Relaxed structures: Pnma SrTa2O6(001) on I-42d CuGaSe2(110)

1 cell of SrTa2O6(001) on 2 of CuGaSe2(110), with [010] along [1-10]; the film is strained by +3.8% and +0.3% in the plane and −1.5% along its normal. The learned potential PET-MAD placed the film on the substrate, for up to three pairs of terminations. DFT then relaxed up to 6 Å on each side of the interface, with the rest of the substrate held and the rest of the film rigid, and the same atoms of each slab alone.

The interface (24 Cu, 24 Ga, 84 O, 48 Se, 14 Sr and 28 Ta atoms), relaxed in r2SCAN+rVV10:
222
Lattice="4.6083 6.4309 0 -8.9742 6.4309 0 0 0 56" pbc="T T F"
Se -3.401 2.473 6.611
Se -5.584 8.904 6.611
Se -7.938 5.701 6.952
Se -1.146 5.7 6.952
Ga -5.898 6.819 7.531
Ga 0.893 6.819 7.531
Cu -1.494 3.41 7.556
Cu -3.676 9.841 7.556
Cu -6.474 9.459 8.752
Cu 0.317 9.459 8.752
Ga -2.25 6.434 8.95
Ga 4.541 6.435 8.95
Se 0.098 2.423 8.965
Se -4.485 5.522 8.961
Se 2.306 5.522 8.961
Se -2.085 8.853 8.965
Ga -1.067 3.226 10.92
Se -7.863 5.647 10.94
Se -1.071 5.647 10.94
Cu -5.586 6.423 10.906
Cu 1.205 6.423 10.906
Se -5.537 8.832 10.896
Se 1.254 8.832 10.896
Ga -3.25 9.657 10.92
Cu 0 0 12.899
Se 0.021 2.399 12.914
Ga -4.487 3.215 12.899
Ga 2.304 3.215 12.899
Se -4.448 5.639 12.884
Se 2.343 5.639 12.884
Cu -2.183 6.431 12.899
Se -2.161 8.83 12.914
Se -3.356 2.424 14.892
Cu -1.091 3.215 14.877
Se -1.07 5.615 14.862
Ga -5.579 6.431 14.877
Ga 1.213 6.431 14.877
Se -5.539 8.855 14.892
Cu -3.274 9.646 14.877
Se -3.253 12.045 14.862
Se 0.039 2.424 16.839
Se -2.144 8.855 16.839
Ga 0 0 16.855
Cu -4.487 3.215 16.855
Cu 2.304 3.215 16.855
Se -4.466 5.615 16.87
Se 2.326 5.615 16.87
Ga -2.183 6.431 16.855
Ga -1.091 3.215 18.833
Se -7.843 5.639 18.848
Se -1.052 5.639 18.848
Cu -5.579 6.431 18.833
Cu 1.213 6.431 18.833
Se -5.557 8.83 18.817
Se 1.234 8.83 18.817
Ga -3.274 9.646 18.833
Cu 0 0 20.811
Se 0.021 2.399 20.826
Ga -4.487 3.215 20.811
Ga 2.304 3.215 20.811
Se -4.448 5.639 20.795
Se 2.343 5.639 20.795
Cu -2.183 6.431 20.811
Se -2.161 8.83 20.826
Se -3.356 2.424 22.804
Cu -1.091 3.215 22.788
Se -1.07 5.615 22.773
Ga -5.579 6.431 22.788
Ga 1.213 6.431 22.788
Se -5.539 8.855 22.804
Cu -3.274 9.646 22.788
Se -3.253 12.045 22.773
Se 0.111 2.429 24.693
Se 2.403 5.566 24.739
Ga -2.222 6.462 24.716
Cu 0.041 9.671 24.723
Se -4.5 5.644 24.817
Ga -8.908 6.438 24.808
Se -2.216 8.879 24.78
Cu -6.574 9.576 24.886
Ga -1.08 3.242 26.632
Se -1.038 5.677 26.64
Cu 1.252 6.362 26.624
Se 1.273 8.789 26.573
Ga -3.365 9.614 26.821
Se -7.809 5.609 26.86
Se -5.598 8.706 26.93
Cu -5.41 6.212 27.057
Ga -4.697 3.763 27.881
Cu -2.4 6.744 28.228
Cu 4.294 6.419 28.517
Se -0.204 2.384 28.618
Ga 1.98 3.375 28.677
Se 2.035 5.714 28.718
Se -1.979 9.015 28.785
Se -4.245 5.695 29.169
O -6.613 9.178 30.462
O -4.17 12.523 30.531
O -3.961 9.779 31.09
O -0.209 4.401 31.189
O 2.371 7.992 31.162
Sr 0.195 6.832 31.404
O -6.243 6.561 31.623
Ta -5.095 8.312 31.565
Ta -2.875 11.444 31.568
Sr -2.595 3.951 31.923
O 2.365 5.266 31.883
Ta 3.569 6.831 31.884
Ta 1.198 3.559 31.951
O 0.341 1.857 32.333
O -3.666 7.387 32.408
O -1.56 10.277 32.389
O -5.931 9.056 33.005
O -3.861 11.904 33.032
O -1.464 5.887 33.197
O 0.553 8.679 33.191
O 0.909 4.168 33.795
O -4.103 5.029 33.763
O 2.949 7.007 33.783
Ta -3.194 6.624 34.157
Ta -0.895 9.854 34.17
O -1.735 3.352 34.321
Sr -7.13 7.208 34.3
O -2.016 8.384 34.546
Ta -0.515 5.082 34.727
Ta 1.797 8.264 34.677
Sr -5.602 10.992 34.668
O 0.521 6.605 35.126
O -6.498 4.729 35.201
O -4.602 7.377 35.23
O -2.158 5.827 35.678
O 0.372 9.369 35.654
O -6.66 9.02 35.99
O -4.09 12.618 35.993
O -0.121 4.164 36.44
O -2.015 1.544 36.476
O -4.008 9.841 36.496
Sr -1.069 7.726 37.022
Ta -4.961 8.298 36.974
Ta -2.682 11.457 37.012
O 2.535 5.159 37.085
Sr -2.595 3.963 37.416
O -6.197 6.526 37.36
Ta 3.627 6.662 37.43
Ta 1.296 3.39 37.467
O 0.35 1.842 37.947
O -3.539 7.518 37.997
O -1.64 10.141 37.959
O -3.936 11.928 38.449
O -5.974 9.097 38.45
O -1.486 5.882 38.751
O 0.551 8.711 38.753
O 0.946 4.305 39.204
O 2.845 6.924 39.242
O -4.139 5.058 39.253
Ta -3.192 6.602 39.733
O -1.709 3.31 39.84
Sr -7.085 7.178 39.784
Ta -0.861 9.876 39.771
O -1.951 8.375 40.119
Ta -0.471 5.088 40.229
Ta 1.809 8.245 40.189
Sr -5.558 10.939 40.18
O -6.505 4.759 40.724
O 0.478 6.627 40.71
O -4.608 7.379 40.761
O -2.173 5.802 41.21
O 0.398 9.404 41.207
O -6.66 9.02 41.513
O -4.09 12.618 41.517
O -2.015 1.544 41.999
O -0.121 4.164 41.964
O -4.008 9.841 42.02
Sr -1.069 7.726 42.545
Ta -4.961 8.298 42.497
Ta -2.682 11.457 42.536
O 2.535 5.159 42.609
Sr -2.595 3.963 42.94
O -6.197 6.526 42.883
Ta 1.296 3.39 42.991
Ta 3.627 6.662 42.954
O 0.35 1.842 43.471
O -3.539 7.518 43.52
O -1.64 10.141 43.483
O -5.974 9.097 43.974
O -3.936 11.928 43.972
O -1.505 5.838 44.291
O 0.603 8.754 44.289
O 0.921 4.309 44.73
O -4.192 5.094 44.822
O 2.843 6.957 44.759
Ta -3.186 6.643 45.264
Ta -0.851 9.908 45.289
Sr -6.982 7.083 45.36
O -1.722 3.333 45.606
O -1.93 8.357 45.564
Sr -5.328 10.754 45.717
Ta -0.455 5.086 45.789
Ta 1.781 8.177 45.764
O 0.442 6.688 46.176
O -4.53 7.534 46.262
O -1.996 11.082 46.252
O -2.193 5.88 46.762
O -6.843 9.096 46.839
O 0.334 9.414 46.763
O -4.244 12.682 46.847
O -0.129 4.427 47.642
O 2.392 7.934 47.65
O -3.916 9.772 47.718
Sr -1.364 7.946 47.996
O -6.176 6.534 48.089
Sr -2.545 3.948 48.155
Ta -4.901 8.052 48.201
Ta -2.594 11.285 48.194
O 2.5 5.176 48.311
Ta 3.793 6.638 48.342
Ta 1.422 3.334 48.356
O 0.113 2.009 48.872
O -3.515 7.263 49.027
O -1.41 10.212 49.016
O -6.105 9.04 49.393
O -3.909 12.1 49.404

The strained slab of Pnma SrTa2O6(001) alone (84 O, 14 Sr and 28 Ta atoms), relaxed in r2SCAN+rVV10:
126
Lattice="4.6083 6.4309 0 -8.9742 6.4309 0 0 0 32" pbc="T T F"
O -6.616 9.11 6.56
O -4.183 12.527 6.551
O -0.197 4.406 7.038
O 2.36 7.979 7.05
O -3.893 9.792 7.075
O -6.198 6.538 7.575
Ta -5.107 8.419 7.594
Ta -2.884 11.518 7.611
Sr 0.269 6.775 7.728
Ta 1.218 3.567 7.834
O 2.346 5.289 7.783
Ta 3.581 6.864 7.833
Sr -2.477 3.876 8.053
O 0.272 1.908 8.346
O -3.695 7.376 8.436
O -1.587 10.294 8.431
O -5.923 9.121 9.069
O -3.877 11.981 9.074
O -1.49 5.869 9.232
O 0.56 8.719 9.232
O 0.857 4.265 9.709
O 2.838 7.017 9.725
O -4.109 5.025 9.804
Ta -3.22 6.64 10.174
Ta -0.912 9.884 10.197
Sr -7.159 7.271 10.346
O -1.717 3.334 10.393
O -2.015 8.39 10.564
Ta 1.768 8.256 10.741
Sr -5.64 11.036 10.688
Ta -0.529 5.068 10.769
O -6.51 4.75 11.235
O 0.507 6.616 11.165
O -4.617 7.388 11.265
O -2.166 5.837 11.705
O 0.36 9.375 11.694
O -6.662 9.03 12.028
O -4.092 12.628 12.031
O -2.017 1.555 12.514
O -0.123 4.174 12.478
O -4.01 9.851 12.534
Ta -4.963 8.308 13.012
Ta -2.684 11.467 13.05
O 2.533 5.17 13.123
Sr -1.071 7.736 13.06
O -6.199 6.536 13.398
Ta 1.294 3.4 13.505
Sr -2.597 3.973 13.454
Ta 3.625 6.672 13.468
O 0.348 1.852 13.985
O -3.541 7.529 14.035
O -1.642 10.152 13.997
O -5.976 9.107 14.488
O -3.938 11.938 14.486
O -1.488 5.892 14.789
O 0.549 8.721 14.791
O 0.944 4.315 15.242
O -4.142 5.068 15.291
O 2.843 6.934 15.28
Ta -3.194 6.612 15.771
Sr -7.087 7.188 15.822
Ta -0.863 9.886 15.809
O -1.711 3.32 15.878
Ta 1.807 8.255 16.227
O -1.953 8.385 16.157
Sr -5.56 10.95 16.218
Ta -0.473 5.098 16.267
O 0.476 6.638 16.748
O -6.507 4.769 16.762
O -4.61 7.389 16.799
O -2.175 5.812 17.248
O 0.396 9.415 17.245
O -6.662 9.03 17.552
O -4.092 12.628 17.555
O -2.017 1.555 18.038
O -0.123 4.174 18.002
O -4.01 9.851 18.058
Ta -4.963 8.308 18.535
O 2.533 5.17 18.647
Sr -1.071 7.736 18.584
Ta -2.684 11.467 18.574
O -6.199 6.536 18.921
Ta 1.294 3.4 19.029
Sr -2.597 3.973 18.978
Ta 3.625 6.672 18.992
O 0.348 1.852 19.509
O -1.642 10.152 19.521
O -3.541 7.529 19.558
O -5.976 9.107 20.012
O -3.938 11.938 20.01
O -1.507 5.848 20.329
O 0.601 8.764 20.327
O 0.919 4.319 20.768
O 2.841 6.967 20.797
O -4.195 5.104 20.86
Ta -3.188 6.653 21.302
Ta -0.854 9.918 21.327
Sr -6.984 7.093 21.398
O -1.725 3.343 21.645
O -1.932 8.367 21.602
Ta -0.457 5.096 21.827
Ta 1.778 8.187 21.802
Sr -5.33 10.764 21.755
O 0.44 6.698 22.214
O -4.532 7.544 22.3
O -1.998 11.092 22.29
O -2.195 5.89 22.8
O 0.332 9.424 22.801
O -6.845 9.106 22.877
O -4.246 12.692 22.886
O -0.131 4.437 23.68
O 2.39 7.944 23.688
O -3.918 9.782 23.756
Sr -1.366 7.956 24.034
O -6.178 6.545 24.127
Sr -2.547 3.958 24.193
Ta -4.903 8.062 24.239
Ta -2.596 11.295 24.232
O 2.498 5.186 24.349
Ta 1.42 3.344 24.394
Ta 3.791 6.648 24.38
O 0.111 2.019 24.91
O -3.517 7.273 25.065
O -1.412 10.222 25.054
O -6.107 9.05 25.431
O -3.911 12.11 25.442
